Relaxed structures: Fm-3m HgF2(110) on Pnma CaSnO3(010)

3 cells of HgF2(110) on 2 of CaSnO3(010), with [001] along [001]; the film is strained by −0.5% and −3.3% in the plane and +3.3% along its normal. The learned potential PET-MAD placed the film on the substrate, for up to three pairs of terminations. DFT then relaxed up to 6 Å on each side of the interface, with the rest of the substrate held and the rest of the film rigid, and the same atoms of each slab alone.

The interface (20 Ca, 72 F, 36 Hg, 60 O and 20 Sn atoms), relaxed in r2SCAN+rVV10:
208
Lattice="5.5101 0 0 0 11.3655 0 0 0 56" pbc="T T F"
O 3.226 2.615 6.648
O 3.226 8.298 6.648
O 5.038 5.455 6.65
O 5.038 11.138 6.65
Ca 2.883 0.353 6.838
Ca 5.385 3.196 6.839
Ca 2.883 6.036 6.838
Ca 5.385 8.879 6.839
O 1.038 1.751 8.214
O 1.718 4.591 8.215
O 1.038 7.433 8.214
O 1.718 10.274 8.215
Sn 0.018 0.011 8.607
Sn 2.738 2.852 8.606
Sn 0.018 5.694 8.607
Sn 2.738 8.534 8.606
O 3.804 1.102 9.027
O 4.463 3.944 9.027
O 3.804 6.785 9.027
O 4.463 9.626 9.027
O 0.571 0.222 10.581
Ca 5.439 2.531 10.594
O 2.184 3.063 10.581
Ca 2.826 5.372 10.594
O 0.571 5.904 10.581
Ca 5.439 8.214 10.594
O 2.184 8.746 10.581
Ca 2.826 11.055 10.594
O 3.842 1.141 12.123
O 4.423 3.982 12.123
O 3.842 6.824 12.123
O 4.423 9.665 12.123
Sn 0 0 12.549
Sn 2.755 2.841 12.549
Sn 0 5.683 12.549
Sn 2.755 8.524 12.549
O 1.087 1.7 12.974
O 1.668 4.542 12.974
O 1.087 7.383 12.974
O 1.668 10.224 12.974
Ca 2.678 0.306 14.52
O 3.325 2.624 14.52
Ca 0.077 3.147 14.52
O 4.94 5.465 14.52
Ca 2.678 5.989 14.52
O 3.325 8.307 14.52
Ca 0.077 8.83 14.52
O 4.94 11.148 14.52
O 1.087 1.7 16.066
O 1.668 4.542 16.066
O 1.087 7.383 16.066
O 1.668 10.224 16.066
Sn 0 0 16.492
Sn 2.755 2.841 16.492
Sn 0 5.683 16.492
Sn 2.755 8.524 16.492
O 3.842 1.141 16.917
O 4.423 3.982 16.917
O 3.842 6.824 16.917
O 4.423 9.665 16.917
O 0.57 0.218 18.463
Ca 5.433 2.535 18.463
O 2.185 3.059 18.463
Ca 2.832 5.377 18.463
O 0.57 5.9 18.463
Ca 5.433 8.218 18.463
O 2.185 8.742 18.463
Ca 2.832 11.059 18.463
O 3.847 1.142 20.021
O 4.422 3.979 20.001
O 3.843 6.825 19.997
O 4.425 9.67 20.008
Sn 2.76 2.843 20.432
Sn 5.503 5.68 20.427
Sn 2.758 8.524 20.429
Sn 0.004 11.364 20.438
O 1.665 4.537 20.848
O 1.086 7.379 20.836
O 1.672 10.229 20.831
O 1.096 1.701 20.851
Ca 2.688 0.292 22.385
O 3.354 2.629 22.421
Ca 0.092 3.129 22.395
O 4.901 5.454 22.389
Ca 2.659 5.99 22.386
O 3.344 8.314 22.39
Ca 0.08 8.817 22.382
O 4.936 11.152 22.428
O 1.544 4.468 23.835
O 1.177 7.302 23.812
O 1.613 10.135 23.801
O 1.193 1.612 23.858
Sn 2.708 2.907 24.346
Sn 0.006 5.739 24.33
Sn 2.716 8.538 24.355
Sn 0.094 11.355 24.379
O 3.854 1.098 24.76
O 4.363 4.044 24.826
O 3.925 6.921 24.829
O 4.437 9.645 24.838
F 2.195 2.902 26.32
F 0.618 5.937 26.293
F 2.063 8.71 26.267
F 0.594 11.341 26.332
Hg 4.934 8.29 26.476
Hg 3.505 0.71 26.728
Hg 4.071 4.55 26.933
F 4.944 2.501 27.533
F 3.518 6.525 27.736
F 5.478 8.174 28.557
F 2.898 0.576 28.671
Hg 1.54 6.393 28.724
Hg 1.206 2.607 28.803
F 2.769 4.213 28.859
F 0.036 4.766 28.892
Hg 1.32 10.116 28.919
F 0.155 0.49 29.044
F 2.665 8.504 28.988
F 2.496 2.428 30.794
F 5.317 2.626 30.844
F 2.801 6.331 30.818
Hg 4.096 0.686 30.907
Hg 4.116 4.513 30.856
F 0.076 6.497 30.854
Hg 4.091 8.241 30.868
F 5.457 10.047 30.903
F 2.716 10.25 30.931
F 2.729 0.684 32.894
F 5.467 0.681 32.895
Hg 1.344 2.577 32.895
F 2.729 4.473 32.894
F 5.467 4.47 32.895
Hg 1.344 6.365 32.895
F 2.729 8.261 32.894
F 5.467 8.258 32.895
Hg 1.344 10.154 32.895
Hg 4.099 0.682 34.918
F 2.712 2.576 34.918
F 5.484 2.578 34.917
Hg 4.099 4.471 34.918
F 2.712 6.364 34.918
F 5.484 6.367 34.917
Hg 4.099 8.259 34.918
F 2.712 10.153 34.918
F 5.484 10.155 34.917
F 2.729 0.684 36.94
F 5.467 0.681 36.941
Hg 1.344 2.577 36.941
F 2.729 4.473 36.94
F 5.467 4.47 36.941
Hg 1.344 6.365 36.941
F 2.729 8.261 36.94
F 5.467 8.258 36.941
Hg 1.344 10.154 36.941
Hg 4.099 0.682 38.965
F 2.712 2.576 38.965
F 5.484 2.578 38.964
Hg 4.099 4.471 38.965
F 2.712 6.364 38.965
F 5.484 6.367 38.964
Hg 4.099 8.259 38.965
F 2.712 10.153 38.965
F 5.484 10.155 38.964
F 2.729 0.684 40.987
F 5.467 0.681 40.988
Hg 1.344 2.577 40.988
F 2.729 4.473 40.987
F 5.467 4.47 40.988
Hg 1.344 6.365 40.988
F 2.729 8.261 40.987
F 5.467 8.258 40.988
Hg 1.344 10.154 40.988
Hg 4.099 0.682 43.011
F 2.712 2.576 43.011
F 5.484 2.578 43.01
Hg 4.099 4.471 43.011
F 2.712 6.364 43.011
F 5.484 6.367 43.01
Hg 4.099 8.259 43.011
F 2.712 10.153 43.011
F 5.484 10.155 43.01
F 2.721 0.626 45.028
F 5.471 0.739 45.029
Hg 1.344 2.576 45.024
F 2.721 4.414 45.028
F 5.471 4.528 45.029
Hg 1.344 6.364 45.024
F 2.721 8.203 45.028
F 5.471 8.316 45.029
Hg 1.344 10.153 45.024
F 2.746 2.428 47.047
F 5.454 2.725 47.047
F 2.746 6.216 47.047
F 5.454 6.514 47.047
F 2.746 10.005 47.047
F 5.454 10.303 47.047
Hg 4.099 0.683 47.121
Hg 4.099 4.471 47.121
Hg 4.099 8.26 47.121
Hg 1.345 2.578 49.103
Hg 1.345 6.366 49.103
Hg 1.345 10.155 49.103
F 2.681 0.355 49.215
F 5.509 1.019 49.223
F 2.681 4.144 49.215
F 5.509 4.808 49.223
F 2.681 7.932 49.215
F 5.509 8.596 49.223

The strained slab of Fm-3m HgF2(110) alone (72 F and 36 Hg atoms), relaxed in r2SCAN+rVV10:
108
Lattice="5.5101 0 0 0 11.3655 0 0 0 35.84" pbc="T T F"
F 5.427 2.223 6.715
F 2.738 2.909 6.698
F 5.421 6.012 6.711
F 2.749 6.701 6.705
F 5.432 9.802 6.71
F 2.746 10.486 6.714
Hg 4.086 0.674 6.826
Hg 4.08 4.459 6.827
Hg 4.087 8.255 6.827
F 5.479 0.527 8.848
Hg 1.335 2.577 8.791
F 5.48 4.314 8.849
Hg 1.335 6.368 8.792
F 5.478 8.104 8.847
Hg 1.335 10.155 8.79
F 2.701 0.839 8.851
F 2.7 4.63 8.856
F 2.701 8.421 8.852
F 2.7 2.638 10.847
F 2.706 6.426 10.849
Hg 4.091 0.681 10.872
F 5.482 2.503 10.853
Hg 4.091 4.464 10.874
F 5.477 6.291 10.853
Hg 4.093 8.251 10.872
F 5.479 10.08 10.855
F 2.701 10.213 10.854
F 2.721 0.677 12.862
F 5.46 0.675 12.863
Hg 1.336 2.57 12.863
F 2.721 4.466 12.862
F 5.46 4.463 12.863
Hg 1.336 6.358 12.863
F 2.721 8.255 12.862
F 5.46 8.252 12.863
Hg 1.336 10.147 12.863
Hg 4.091 0.676 14.886
F 2.704 2.569 14.886
F 5.476 2.572 14.885
Hg 4.091 4.464 14.886
F 2.704 6.357 14.886
F 5.476 6.36 14.885
Hg 4.091 8.253 14.886
F 2.704 10.146 14.886
F 5.476 10.149 14.885
F 2.721 0.677 16.909
F 5.46 0.675 16.91
Hg 1.336 2.57 16.91
F 2.721 4.466 16.909
F 5.46 4.463 16.91
Hg 1.336 6.358 16.91
F 2.721 8.255 16.909
F 5.46 8.252 16.91
Hg 1.336 10.147 16.91
Hg 4.091 0.676 18.933
F 2.704 2.569 18.933
F 5.476 2.572 18.932
Hg 4.091 4.464 18.933
F 2.704 6.357 18.933
F 5.476 6.36 18.932
Hg 4.091 8.253 18.933
F 2.704 10.146 18.933
F 5.476 10.149 18.932
F 2.721 0.677 20.955
F 5.46 0.675 20.956
Hg 1.336 2.57 20.956
F 2.721 4.466 20.955
F 5.46 4.463 20.956
Hg 1.336 6.358 20.956
F 2.721 8.255 20.955
F 5.46 8.252 20.956
Hg 1.336 10.147 20.956
Hg 4.091 0.676 22.98
F 2.704 2.569 22.98
F 5.476 2.572 22.979
Hg 4.091 4.464 22.98
F 2.704 6.357 22.98
F 5.476 6.36 22.979
Hg 4.091 8.253 22.98
F 2.704 10.146 22.98
F 5.476 10.149 22.979
F 2.714 0.619 24.996
F 5.463 0.733 24.998
Hg 1.336 2.569 24.992
F 2.714 4.408 24.996
F 5.463 4.521 24.998
Hg 1.336 6.358 24.992
F 2.714 8.196 24.996
F 5.463 8.31 24.998
Hg 1.336 10.146 24.992
F 2.739 2.421 27.016
F 5.446 2.719 27.015
F 2.739 6.21 27.016
F 5.446 6.507 27.015
F 2.739 9.998 27.016
F 5.446 10.296 27.015
Hg 4.092 0.676 27.089
Hg 4.092 4.465 27.089
Hg 4.092 8.253 27.089
Hg 1.337 2.571 29.071
Hg 1.337 6.36 29.071
Hg 1.337 10.148 29.071
F 2.674 0.348 29.184
F 5.502 1.012 29.192
F 2.674 4.137 29.184
F 5.502 4.801 29.192
F 2.674 7.926 29.184
F 5.502 8.589 29.192

The interface (20 Ca, 72 F, 36 Hg, 60 O and 20 Sn atoms), relaxed in r2SCAN+rVV10:
208
Lattice="5.5101 0 0 0 11.3655 0 0 0 56" pbc="T T F"
O 3.768 1.106 6.621
O 4.495 3.949 6.62
O 3.768 6.789 6.621
O 4.495 9.632 6.62
Sn 5.419 0.029 7.031
Sn 2.847 2.872 7.031
Sn 5.419 5.712 7.031
Sn 2.847 8.554 7.031
O 1.173 1.613 7.369
O 1.582 4.454 7.37
O 1.173 7.296 7.369
O 1.582 10.136 7.37
Ca 2.654 0.288 8.902
Ca 0.101 3.129 8.903
Ca 2.654 5.971 8.902
Ca 0.101 8.812 8.903
O 3.332 2.624 8.985
O 4.933 5.465 8.986
O 3.332 8.307 8.985
O 4.933 11.148 8.986
O 1.091 1.69 10.489
O 1.663 4.531 10.49
O 1.091 7.373 10.489
O 1.663 10.214 10.49
Sn 2.755 2.835 10.943
Sn 0 5.676 10.944
Sn 2.755 8.518 10.943
Sn 0 11.359 10.944
O 3.842 1.141 11.367
O 4.423 3.982 11.367
O 3.842 6.824 11.367
O 4.423 9.665 11.367
O 0.57 0.218 12.913
Ca 5.433 2.535 12.913
O 2.185 3.059 12.913
Ca 2.832 5.377 12.913
O 0.57 5.9 12.913
Ca 5.433 8.218 12.913
O 2.185 8.742 12.913
Ca 2.832 11.059 12.913
O 3.842 1.141 14.459
O 4.423 3.982 14.459
O 3.842 6.824 14.459
O 4.423 9.665 14.459
Sn 0 0 14.884
Sn 2.755 2.841 14.884
Sn 0 5.683 14.884
Sn 2.755 8.524 14.884
O 1.087 1.7 15.31
O 1.668 4.542 15.31
O 1.087 7.383 15.31
O 1.668 10.224 15.31
Ca 2.678 0.306 16.855
O 3.325 2.624 16.855
Ca 0.077 3.147 16.855
O 4.94 5.465 16.855
Ca 2.678 5.989 16.855
O 3.325 8.307 16.855
Ca 0.077 8.83 16.855
O 4.94 11.148 16.855
O 1.087 1.7 18.401
O 1.668 4.542 18.401
O 1.087 7.383 18.401
O 1.668 10.224 18.401
Sn 0 0 18.827
Sn 2.755 2.841 18.827
Sn 0 5.683 18.827
Sn 2.755 8.524 18.827
O 3.842 1.141 19.252
O 4.423 3.982 19.252
O 3.842 6.824 19.252
O 4.423 9.665 19.252
O 0.579 0.253 20.794
Ca 5.439 2.54 20.8
O 2.19 3.063 20.819
Ca 2.839 5.374 20.768
O 0.584 5.848 20.803
Ca 5.419 8.193 20.793
O 2.153 8.754 20.78
Ca 2.835 11.062 20.789
O 3.858 6.823 22.232
O 4.402 9.711 22.241
O 4.42 3.972 22.348
O 3.838 1.12 22.372
Sn 2.749 8.528 22.724
Sn 2.764 2.839 22.79
Sn 5.483 5.671 22.776
Sn 0.002 11.346 22.764
O 1.093 1.689 23.238
O 1.065 7.355 23.156
O 1.64 10.226 23.198
O 1.658 4.508 23.351
O 3.291 8.321 24.594
Ca 2.65 0.26 24.706
O 3.504 2.478 24.708
Ca 5.436 8.586 24.723
Ca 0.198 3.232 24.819
O 4.899 5.564 24.758
Ca 2.611 6.195 24.796
O 4.898 10.927 24.767
F 1.102 1.569 26.077
F 1.364 7.637 26.341
Hg 3.307 2.672 26.743
F 2.383 4.955 26.681
Hg 5.377 10.861 26.744
Hg 5.136 6.087 26.908
F 3.005 0.043 26.974
F 5.408 3.853 27.047
F 4.382 8.272 27.148
Hg 2.463 8.082 28.433
F 0.516 10.353 28.624
F 3.684 2.448 28.822
F 3.752 6.019 28.843
F 0.971 6.459 28.865
Hg 2.101 4.431 28.995
Hg 2.236 0.553 29.111
F 1.022 2.459 29.148
F 3.313 9.94 29.201
F 3.502 4.268 30.931
F 0.75 4.464 30.935
Hg 4.983 6.315 30.934
F 3.557 7.996 30.911
F 0.88 8.259 30.86
Hg 4.935 9.952 30.943
F 0.848 0.491 30.989
F 3.67 0.593 30.975
Hg 5.002 2.476 30.96
Hg 2.222 0.556 32.951
F 0.835 2.449 32.951
F 3.607 2.452 32.95
Hg 2.222 4.344 32.951
F 0.835 6.238 32.951
F 3.607 6.24 32.95
Hg 2.222 8.133 32.951
F 0.835 10.026 32.951
F 3.607 10.029 32.95
F 0.852 0.558 34.973
F 3.59 0.555 34.974
Hg 4.977 2.45 34.974
F 0.852 4.346 34.973
F 3.59 4.343 34.974
Hg 4.977 6.239 34.974
F 0.852 8.135 34.973
F 3.59 8.132 34.974
Hg 4.977 10.027 34.974
Hg 2.222 0.556 36.998
F 0.835 2.449 36.998
F 3.607 2.452 36.997
Hg 2.222 4.344 36.998
F 0.835 6.238 36.998
F 3.607 6.24 36.997
Hg 2.222 8.133 36.998
F 0.835 10.026 36.998
F 3.607 10.029 36.997
F 0.852 0.558 39.02
F 3.59 0.555 39.021
Hg 4.977 2.45 39.021
F 0.852 4.346 39.02
F 3.59 4.343 39.021
Hg 4.977 6.239 39.021
F 0.852 8.135 39.02
F 3.59 8.132 39.021
Hg 4.977 10.027 39.021
Hg 2.222 0.556 41.044
F 0.835 2.449 41.044
F 3.607 2.452 41.044
Hg 2.222 4.344 41.044
F 0.835 6.238 41.044
F 3.607 6.24 41.044
Hg 2.222 8.133 41.044
F 0.835 10.026 41.044
F 3.607 10.029 41.044
F 0.852 0.558 43.067
F 3.59 0.555 43.068
Hg 4.977 2.45 43.068
F 0.852 4.346 43.067
F 3.59 4.343 43.068
Hg 4.977 6.239 43.068
F 0.852 8.135 43.067
F 3.59 8.132 43.068
Hg 4.977 10.027 43.068
Hg 2.222 0.555 45.08
F 3.599 2.394 45.085
F 0.839 2.507 45.086
Hg 2.222 4.344 45.08
F 3.599 6.182 45.085
F 0.839 6.296 45.086
Hg 2.222 8.132 45.08
F 3.599 9.971 45.085
F 0.839 10.084 45.086
F 3.624 0.407 47.104
F 0.822 0.705 47.103
F 3.624 4.196 47.104
F 0.822 4.493 47.103
F 3.624 7.984 47.104
F 0.822 8.282 47.103
Hg 4.977 2.45 47.178
Hg 4.977 6.239 47.178
Hg 4.977 10.027 47.178
Hg 2.223 0.557 49.159
Hg 2.223 4.346 49.159
Hg 2.223 8.134 49.159
F 3.559 2.123 49.272
F 0.877 2.787 49.28
F 3.559 5.911 49.272
F 0.877 6.575 49.28
F 3.559 9.7 49.272
F 0.877 10.364 49.28
